Relaxed structures from a DFT study of Zn at the Σ3 (111)[1-10] symmetric tilt grain boundary in fcc Cu

They can include metastable forms and reference structures, such as a clean host or a free molecule. Learned potentials proposed many of the starting structures, and made any amorphous part.

A periodic cell (Cu143Zn), relaxed in r2SCAN with the first 12 atoms held:
144
Lattice="7.5851 -4.3793 0 7.5851 4.3793 0 0 0 24.7719" pbc="T T T"
Cu 5.057 -2.19 0
Cu 7.585 -2.19 0
Cu 10.113 -2.19 0
Cu 1.264 0 0
Cu 3.793 0 0
Cu 6.321 0 0
Cu 8.849 0 0
Cu 11.378 0 0
Cu 13.906 0 0
Cu 5.057 2.19 0
Cu 7.585 2.19 0
Cu 10.113 2.19 0
Cu 6.314 -2.916 2.066
Cu 8.843 -2.916 2.066
Cu 2.522 -0.726 2.066
Cu 5.05 -0.726 2.066
Cu 7.579 -0.726 2.066
Cu 10.107 -0.726 2.066
Cu 12.635 -0.726 2.066
Cu 3.786 1.464 2.066
Cu 6.315 1.464 2.066
Cu 8.843 1.463 2.066
Cu 11.371 1.464 2.066
Cu 7.579 3.653 2.066
Cu 7.572 -3.642 4.126
Cu 3.78 -1.452 4.127
Cu 6.308 -1.452 4.127
Cu 8.837 -1.453 4.127
Cu 11.366 -1.453 4.127
Cu 2.516 0.737 4.126
Cu 5.044 0.738 4.127
Cu 7.573 0.737 4.128
Cu 10.101 0.737 4.127
Cu 12.629 0.737 4.127
Cu 6.309 2.927 4.127
Cu 8.837 2.927 4.126
Cu 5.038 -2.179 6.189
Cu 7.568 -2.18 6.189
Cu 10.097 -2.18 6.189
Cu 1.247 0.01 6.187
Cu 3.775 0.011 6.189
Cu 6.304 0.01 6.19
Cu 8.832 0.009 6.189
Cu 11.361 0.01 6.19
Cu 13.889 0.01 6.189
Cu 5.041 2.2 6.189
Cu 7.568 2.2 6.189
Cu 10.096 2.2 6.189
Cu 6.297 -2.905 8.249
Cu 8.828 -2.907 8.25
Cu 2.507 -0.717 8.25
Cu 3.775 1.474 8.25
Cu 8.828 1.469 8.25
Cu 7.564 3.662 8.25
Cu 5.035 -0.716 8.252
Cu 7.563 -0.719 8.252
Cu 10.093 -0.719 8.252
Cu 12.622 -0.716 8.252
Cu 6.301 1.472 8.252
Cu 11.355 1.472 8.252
Cu 7.551 -3.629 10.306
Cu 3.766 -1.444 10.315
Cu 6.291 -1.443 10.315
Cu 8.823 -1.444 10.315
Cu 11.354 -1.443 10.315
Cu 2.509 0.75 10.306
Cu 5.033 0.747 10.315
Cu 7.559 0.742 10.315
Cu 10.087 0.742 10.315
Cu 12.612 0.747 10.315
Cu 6.294 2.935 10.315
Cu 8.823 2.927 10.306
Cu 5.025 -2.171 12.386
Cu 7.546 -2.159 12.387
Cu 10.087 -2.159 12.386
Zn 1.232 0.019 12.386
Cu 3.773 0.019 12.386
Cu 6.289 0.019 12.386
Cu 8.817 0.02 12.387
Cu 11.345 0.019 12.386
Cu 13.86 0.019 12.387
Cu 5.023 2.208 12.387
Cu 7.546 2.197 12.387
Cu 10.087 2.197 12.386
Cu 7.552 -3.63 14.467
Cu 3.767 -1.445 14.458
Cu 6.292 -1.443 14.458
Cu 8.823 -1.445 14.458
Cu 11.355 -1.443 14.458
Cu 2.51 0.749 14.467
Cu 5.034 0.747 14.458
Cu 7.559 0.742 14.458
Cu 10.088 0.741 14.458
Cu 12.613 0.747 14.458
Cu 6.295 2.935 14.458
Cu 8.823 2.926 14.467
Cu 6.298 -2.906 16.523
Cu 8.829 -2.908 16.523
Cu 2.508 -0.718 16.523
Cu 5.035 -0.717 16.52
Cu 7.564 -0.72 16.52
Cu 10.094 -0.72 16.52
Cu 12.622 -0.717 16.52
Cu 3.775 1.474 16.523
Cu 6.302 1.472 16.52
Cu 8.829 1.468 16.523
Cu 11.355 1.472 16.52
Cu 7.565 3.661 16.523
Cu 5.038 -2.179 18.583
Cu 7.568 -2.18 18.584
Cu 10.097 -2.18 18.584
Cu 1.247 0.01 18.586
Cu 3.775 0.011 18.584
Cu 6.304 0.01 18.583
Cu 8.832 0.009 18.583
Cu 11.36 0.01 18.583
Cu 13.889 0.01 18.584
Cu 5.041 2.2 18.583
Cu 7.568 2.199 18.584
Cu 10.096 2.199 18.584
Cu 7.572 -3.642 20.646
Cu 3.779 -1.452 20.646
Cu 6.308 -1.452 20.645
Cu 8.836 -1.452 20.646
Cu 11.365 -1.452 20.645
Cu 2.515 0.738 20.646
Cu 5.044 0.738 20.645
Cu 7.572 0.737 20.645
Cu 10.1 0.737 20.645
Cu 12.628 0.738 20.645
Cu 6.308 2.927 20.646
Cu 8.836 2.927 20.646
Cu 6.313 -2.915 22.706
Cu 8.842 -2.915 22.706
Cu 2.521 -0.725 22.706
Cu 5.049 -0.726 22.706
Cu 7.578 -0.726 22.706
Cu 10.106 -0.726 22.706
Cu 12.635 -0.726 22.706
Cu 3.785 1.464 22.706
Cu 6.314 1.464 22.706
Cu 8.842 1.464 22.706
Cu 11.37 1.464 22.706
Cu 7.578 3.654 22.706

A periodic cell (Cu143Zn), relaxed in r2SCAN with the first 12 atoms held:
144
Lattice="7.5851 -4.3793 0 7.5851 4.3793 0 0 0 24.7719" pbc="T T T"
Cu 5.057 -2.19 0
Cu 7.585 -2.19 0
Cu 10.113 -2.19 0
Cu 1.264 0 0
Cu 3.793 0 0
Cu 6.321 0 0
Cu 8.849 0 0
Cu 11.378 0 0
Cu 13.906 0 0
Cu 5.057 2.19 0
Cu 7.585 2.19 0
Cu 10.113 2.19 0
Cu 6.314 -2.915 2.066
Cu 8.842 -2.915 2.066
Cu 2.522 -0.726 2.066
Cu 5.05 -0.726 2.066
Cu 7.578 -0.726 2.066
Cu 10.107 -0.726 2.066
Cu 12.636 -0.726 2.067
Cu 3.786 1.464 2.066
Cu 6.314 1.464 2.067
Cu 8.843 1.463 2.067
Cu 11.371 1.463 2.067
Cu 7.579 3.653 2.066
Cu 7.572 -3.642 4.127
Cu 3.779 -1.452 4.127
Cu 6.307 -1.452 4.127
Cu 8.836 -1.452 4.127
Cu 11.365 -1.452 4.127
Cu 2.515 0.738 4.124
Cu 5.044 0.738 4.127
Cu 7.572 0.737 4.128
Cu 10.101 0.736 4.127
Cu 12.629 0.737 4.128
Cu 6.309 2.928 4.127
Cu 8.837 2.927 4.127
Cu 5.038 -2.18 6.191
Cu 7.565 -2.178 6.187
Cu 10.096 -2.18 6.187
Cu 1.247 0.01 6.187
Cu 3.775 0.01 6.187
Cu 6.303 0.011 6.191
Cu 8.832 0.008 6.191
Cu 11.361 0.008 6.191
Cu 13.89 0.011 6.191
Cu 5.043 2.201 6.187
Cu 7.57 2.2 6.191
Cu 10.096 2.196 6.187
Cu 8.821 -2.903 8.244
Cu 2.507 -0.726 8.244
Cu 3.779 1.476 8.244
Cu 6.297 -2.905 8.255
Cu 5.035 -0.718 8.254
Cu 7.561 -0.716 8.255
Cu 10.093 -0.718 8.254
Cu 12.624 -0.717 8.255
Cu 6.303 1.474 8.255
Cu 8.829 1.469 8.255
Cu 11.357 1.469 8.255
Cu 7.565 3.662 8.254
Cu 7.545 -3.634 10.32
Cu 3.773 -1.456 10.32
Cu 6.294 -1.444 10.321
Cu 8.816 -1.433 10.32
Cu 11.357 -1.433 10.32
Zn 2.502 0.745 10.324
Cu 5.043 0.745 10.32
Cu 7.559 0.745 10.32
Cu 10.087 0.745 10.321
Cu 12.615 0.745 10.32
Cu 6.294 2.935 10.321
Cu 8.816 2.924 10.32
Cu 5.027 -2.172 12.392
Cu 7.553 -2.171 12.393
Cu 10.081 -2.162 12.403
Cu 1.224 0.014 12.403
Cu 3.768 0.014 12.403
Cu 6.291 0.017 12.392
Cu 8.817 0.022 12.392
Cu 11.345 0.022 12.392
Cu 13.871 0.017 12.392
Cu 5.023 2.208 12.393
Cu 7.549 2.207 12.392
Cu 10.081 2.209 12.393
Cu 7.558 -3.633 14.462
Cu 3.766 -1.447 14.462
Cu 6.294 -1.444 14.46
Cu 8.822 -1.444 14.462
Cu 11.354 -1.444 14.462
Cu 2.503 0.745 14.463
Cu 5.032 0.746 14.462
Cu 7.559 0.745 14.46
Cu 10.087 0.743 14.46
Cu 12.616 0.745 14.46
Cu 6.296 2.936 14.46
Cu 8.824 2.933 14.462
Cu 6.3 -2.907 16.522
Cu 8.829 -2.908 16.522
Cu 2.508 -0.719 16.522
Cu 5.036 -0.718 16.521
Cu 7.564 -0.718 16.522
Cu 10.093 -0.719 16.521
Cu 12.622 -0.718 16.522
Cu 3.773 1.472 16.522
Cu 6.301 1.472 16.522
Cu 8.829 1.471 16.522
Cu 11.357 1.471 16.522
Cu 7.566 3.662 16.522
Cu 5.04 -2.18 18.583
Cu 7.569 -2.18 18.584
Cu 10.097 -2.18 18.584
Cu 1.248 0.01 18.584
Cu 3.776 0.01 18.584
Cu 6.304 0.01 18.583
Cu 8.833 0.009 18.584
Cu 11.361 0.009 18.583
Cu 13.89 0.009 18.583
Cu 5.04 2.2 18.584
Cu 7.569 2.2 18.583
Cu 10.097 2.199 18.584
Cu 7.572 -3.642 20.646
Cu 3.779 -1.452 20.645
Cu 6.308 -1.452 20.646
Cu 8.836 -1.452 20.646
Cu 11.364 -1.452 20.646
Cu 2.515 0.738 20.646
Cu 5.044 0.738 20.645
Cu 7.572 0.738 20.645
Cu 10.1 0.738 20.646
Cu 12.629 0.737 20.645
Cu 6.308 2.927 20.646
Cu 8.836 2.927 20.645
Cu 6.313 -2.916 22.706
Cu 8.842 -2.915 22.706
Cu 2.521 -0.726 22.706
Cu 5.049 -0.726 22.706
Cu 7.578 -0.726 22.706
Cu 10.106 -0.726 22.706
Cu 12.634 -0.726 22.706
Cu 3.785 1.464 22.706
Cu 6.314 1.464 22.706
Cu 8.842 1.464 22.706
Cu 11.37 1.464 22.706
Cu 7.578 3.654 22.706

A slab (Cu143Zn), relaxed in r2SCAN with the first 12 atoms held:
144
Lattice="7.5851 -4.3793 0 7.5851 4.3793 0 0 0 35.64" pbc="T T F"
Cu 5.057 -2.19 18.85
Cu 7.586 -2.19 18.85
Cu 10.114 -2.19 18.85
Cu 1.265 0 18.85
Cu 3.793 0 18.85
Cu 6.322 0 18.85
Cu 8.85 0 18.85
Cu 11.378 0 18.85
Cu 13.907 0 18.85
Cu 5.057 2.189 18.85
Cu 7.586 2.189 18.85
Cu 10.114 2.189 18.85
Zn 1.263 0.003 6.336
Cu 5.056 -2.187 6.484
Cu 7.58 -2.18 6.479
Cu 10.116 -2.18 6.479
Cu 3.8 0.002 6.479
Cu 6.32 0.003 6.485
Cu 8.848 0.003 6.484
Cu 11.376 0.003 6.483
Cu 13.897 0.003 6.48
Cu 5.055 2.192 6.484
Cu 7.58 2.186 6.479
Cu 10.117 2.186 6.479
Cu 7.583 -3.646 8.528
Cu 3.792 -1.457 8.527
Cu 6.32 -1.457 8.524
Cu 8.848 -1.456 8.527
Cu 11.376 -1.457 8.524
Cu 2.527 0.733 8.527
Cu 5.055 0.733 8.524
Cu 7.584 0.733 8.524
Cu 10.112 0.734 8.524
Cu 12.64 0.733 8.524
Cu 6.319 2.922 8.527
Cu 8.848 2.922 8.527
Cu 6.321 -2.918 10.587
Cu 8.852 -2.919 10.584
Cu 2.531 -0.73 10.583
Cu 5.06 -0.729 10.584
Cu 7.587 -0.729 10.585
Cu 10.117 -0.729 10.584
Cu 12.644 -0.73 10.584
Cu 3.798 1.462 10.587
Cu 6.324 1.459 10.585
Cu 8.852 1.457 10.587
Cu 11.381 1.459 10.584
Cu 7.588 3.649 10.584
Cu 7.585 -2.188 12.649
Cu 10.113 -2.188 12.648
Cu 1.264 0.002 12.648
Cu 3.792 0.002 12.649
Cu 6.32 0.002 12.65
Cu 11.377 0.002 12.65
Cu 13.906 0.002 12.648
Cu 7.585 2.191 12.648
Cu 10.113 2.192 12.649
Cu 5.055 -2.187 12.651
Cu 8.849 0.001 12.651
Cu 5.057 2.192 12.651
Cu 7.583 -3.647 14.715
Cu 3.791 -1.457 14.716
Cu 6.319 -1.458 14.716
Cu 8.848 -1.458 14.716
Cu 11.376 -1.458 14.716
Cu 2.527 0.732 14.715
Cu 5.055 0.732 14.716
Cu 7.584 0.732 14.716
Cu 10.112 0.732 14.716
Cu 12.64 0.732 14.716
Cu 6.319 2.922 14.716
Cu 8.848 2.922 14.715
Cu 6.319 -2.918 16.78
Cu 8.847 -2.918 16.779
Cu 2.526 -0.728 16.779
Cu 5.054 -0.728 16.78
Cu 7.583 -0.728 16.78
Cu 10.111 -0.728 16.78
Cu 12.64 -0.728 16.78
Cu 3.79 1.462 16.78
Cu 6.318 1.462 16.78
Cu 8.847 1.462 16.78
Cu 11.375 1.462 16.779
Cu 7.583 3.651 16.779
Cu 6.323 -2.92 20.919
Cu 8.851 -2.92 20.92
Cu 2.53 -0.731 20.92
Cu 5.059 -0.731 20.92
Cu 7.587 -0.731 20.92
Cu 10.115 -0.731 20.92
Cu 12.644 -0.731 20.92
Cu 3.794 1.459 20.92
Cu 6.323 1.459 20.92
Cu 8.851 1.459 20.92
Cu 11.38 1.459 20.92
Cu 7.587 3.648 20.92
Cu 7.588 -3.651 22.985
Cu 3.795 -1.461 22.985
Cu 6.323 -1.461 22.985
Cu 8.852 -1.461 22.985
Cu 11.38 -1.461 22.985
Cu 2.531 0.729 22.985
Cu 5.059 0.729 22.985
Cu 7.588 0.729 22.985
Cu 10.116 0.729 22.985
Cu 12.644 0.729 22.985
Cu 6.323 2.918 22.985
Cu 8.852 2.918 22.985
Cu 6.324 -0.001 25.05
Cu 11.38 -0.001 25.05
Cu 5.059 -2.191 25.05
Cu 7.588 -2.191 25.05
Cu 10.116 -2.191 25.05
Cu 1.267 -0.001 25.05
Cu 3.795 -0.001 25.05
Cu 8.852 -0.001 25.05
Cu 13.909 -0.001 25.05
Cu 5.059 2.189 25.05
Cu 7.588 2.189 25.05
Cu 10.116 2.188 25.05
Cu 6.322 -2.92 27.11
Cu 8.85 -2.92 27.11
Cu 2.529 -0.73 27.109
Cu 5.058 -0.73 27.109
Cu 7.586 -0.73 27.109
Cu 10.114 -0.73 27.109
Cu 12.643 -0.73 27.109
Cu 3.793 1.46 27.109
Cu 6.322 1.46 27.109
Cu 8.85 1.46 27.109
Cu 11.378 1.46 27.109
Cu 7.586 3.649 27.109
Cu 7.588 -3.651 29.152
Cu 3.796 -1.461 29.151
Cu 6.324 -1.461 29.151
Cu 8.852 -1.461 29.151
Cu 11.381 -1.461 29.151
Cu 2.531 0.728 29.151
Cu 5.06 0.728 29.15
Cu 7.588 0.729 29.151
Cu 10.117 0.729 29.151
Cu 12.645 0.729 29.151
Cu 6.324 2.918 29.151
Cu 8.852 2.918 29.151

A slab (Cu143Zn), relaxed in r2SCAN with the first 12 atoms held:
144
Lattice="7.5851 -4.3793 0 7.5851 4.3793 0 0 0 35.64" pbc="T T F"
Cu 5.057 -2.19 18.85
Cu 7.586 -2.19 18.85
Cu 10.114 -2.19 18.85
Cu 1.265 0 18.85
Cu 3.793 0 18.85
Cu 6.322 0 18.85
Cu 8.85 0 18.85
Cu 11.378 0 18.85
Cu 13.907 0 18.85
Cu 5.057 2.189 18.85
Cu 7.586 2.189 18.85
Cu 10.114 2.189 18.85
Cu 5.056 -2.189 6.48
Cu 7.585 -2.189 6.48
Cu 10.113 -2.189 6.48
Cu 1.264 0.001 6.48
Cu 3.792 0.001 6.48
Cu 6.321 0.001 6.48
Cu 8.849 0.001 6.48
Cu 11.377 0.001 6.48
Cu 13.906 0.001 6.48
Cu 5.056 2.19 6.48
Cu 7.585 2.19 6.48
Cu 10.113 2.19 6.48
Cu 7.583 -3.648 8.522
Cu 3.791 -1.458 8.522
Cu 6.319 -1.458 8.522
Cu 8.848 -1.458 8.522
Cu 11.376 -1.458 8.522
Cu 2.527 0.731 8.522
Cu 5.055 0.731 8.522
Cu 7.583 0.731 8.522
Cu 10.112 0.731 8.522
Cu 12.64 0.731 8.522
Cu 6.319 2.921 8.522
Cu 8.848 2.921 8.522
Cu 6.322 -2.92 10.582
Cu 8.851 -2.92 10.582
Cu 2.53 -0.73 10.582
Cu 5.058 -0.73 10.582
Cu 7.586 -0.73 10.582
Cu 10.115 -0.73 10.582
Cu 12.643 -0.73 10.582
Cu 3.794 1.46 10.582
Cu 6.322 1.46 10.582
Cu 8.851 1.46 10.582
Cu 11.379 1.46 10.582
Cu 7.586 3.649 10.582
Cu 5.057 -2.189 12.647
Cu 7.585 -2.189 12.647
Cu 10.113 -2.189 12.647
Cu 1.264 0 12.647
Cu 3.792 0 12.647
Cu 6.321 0 12.647
Cu 8.849 0.001 12.647
Cu 11.378 0 12.647
Cu 13.906 0 12.647
Cu 5.057 2.19 12.647
Cu 7.585 2.19 12.647
Cu 10.113 2.19 12.647
Cu 7.583 -3.648 14.714
Cu 3.791 -1.459 14.714
Cu 6.319 -1.459 14.714
Cu 8.848 -1.459 14.714
Cu 11.376 -1.458 14.714
Cu 2.527 0.731 14.714
Cu 5.055 0.731 14.714
Cu 7.583 0.731 14.714
Cu 10.112 0.731 14.714
Cu 12.64 0.731 14.714
Cu 6.319 2.921 14.714
Cu 8.848 2.921 14.714
Cu 6.318 -2.918 16.779
Cu 8.847 -2.918 16.779
Cu 2.526 -0.728 16.779
Cu 5.054 -0.728 16.779
Cu 7.583 -0.728 16.779
Cu 10.111 -0.728 16.779
Cu 12.64 -0.728 16.779
Cu 3.79 1.461 16.779
Cu 6.319 1.461 16.779
Cu 8.847 1.461 16.779
Cu 11.375 1.461 16.779
Cu 7.583 3.651 16.779
Cu 6.322 -2.919 20.92
Cu 8.85 -2.92 20.919
Cu 2.529 -0.73 20.92
Cu 5.056 -0.73 20.92
Cu 7.585 -0.73 20.92
Cu 10.114 -0.73 20.92
Cu 12.643 -0.73 20.92
Cu 3.793 1.46 20.92
Cu 6.321 1.459 20.92
Cu 8.85 1.458 20.92
Cu 11.378 1.46 20.92
Cu 7.586 3.649 20.92
Cu 7.587 -3.65 22.985
Cu 3.792 -1.46 22.987
Cu 6.319 -1.459 22.985
Cu 8.851 -1.461 22.985
Cu 11.382 -1.459 22.984
Cu 2.529 0.73 22.986
Cu 5.057 0.731 22.987
Cu 7.586 0.728 22.987
Cu 10.115 0.728 22.987
Cu 12.644 0.73 22.987
Cu 6.324 2.919 22.987
Cu 8.851 2.916 22.984
Cu 7.581 -2.187 25.045
Cu 10.125 -2.187 25.046
Cu 1.268 -0.011 25.046
Cu 5.057 -2.19 25.054
Cu 3.796 -0.002 25.054
Cu 6.321 0 25.054
Cu 8.853 -0.002 25.054
Cu 11.384 0 25.054
Cu 13.909 -0.002 25.054
Cu 5.063 2.19 25.054
Cu 7.589 2.184 25.054
Cu 10.117 2.184 25.054
Cu 6.309 -2.92 27.119
Zn 8.85 -2.92 27.124
Cu 2.536 -0.741 27.12
Cu 5.059 -0.731 27.119
Cu 7.58 -0.719 27.12
Cu 10.12 -0.719 27.12
Cu 12.642 -0.731 27.119
Cu 3.806 1.459 27.12
Cu 6.322 1.46 27.118
Cu 8.85 1.461 27.119
Cu 11.379 1.459 27.118
Cu 7.579 3.639 27.12
Cu 7.582 -3.654 29.186
Cu 3.799 -1.463 29.165
Cu 6.326 -1.463 29.167
Cu 8.852 -1.454 29.186
Cu 11.378 -1.462 29.167
Cu 2.537 0.725 29.186
Cu 5.063 0.726 29.165
Cu 7.588 0.732 29.164
Cu 10.116 0.732 29.164
Cu 12.642 0.726 29.164
Cu 6.32 2.916 29.164
Cu 8.852 2.921 29.167
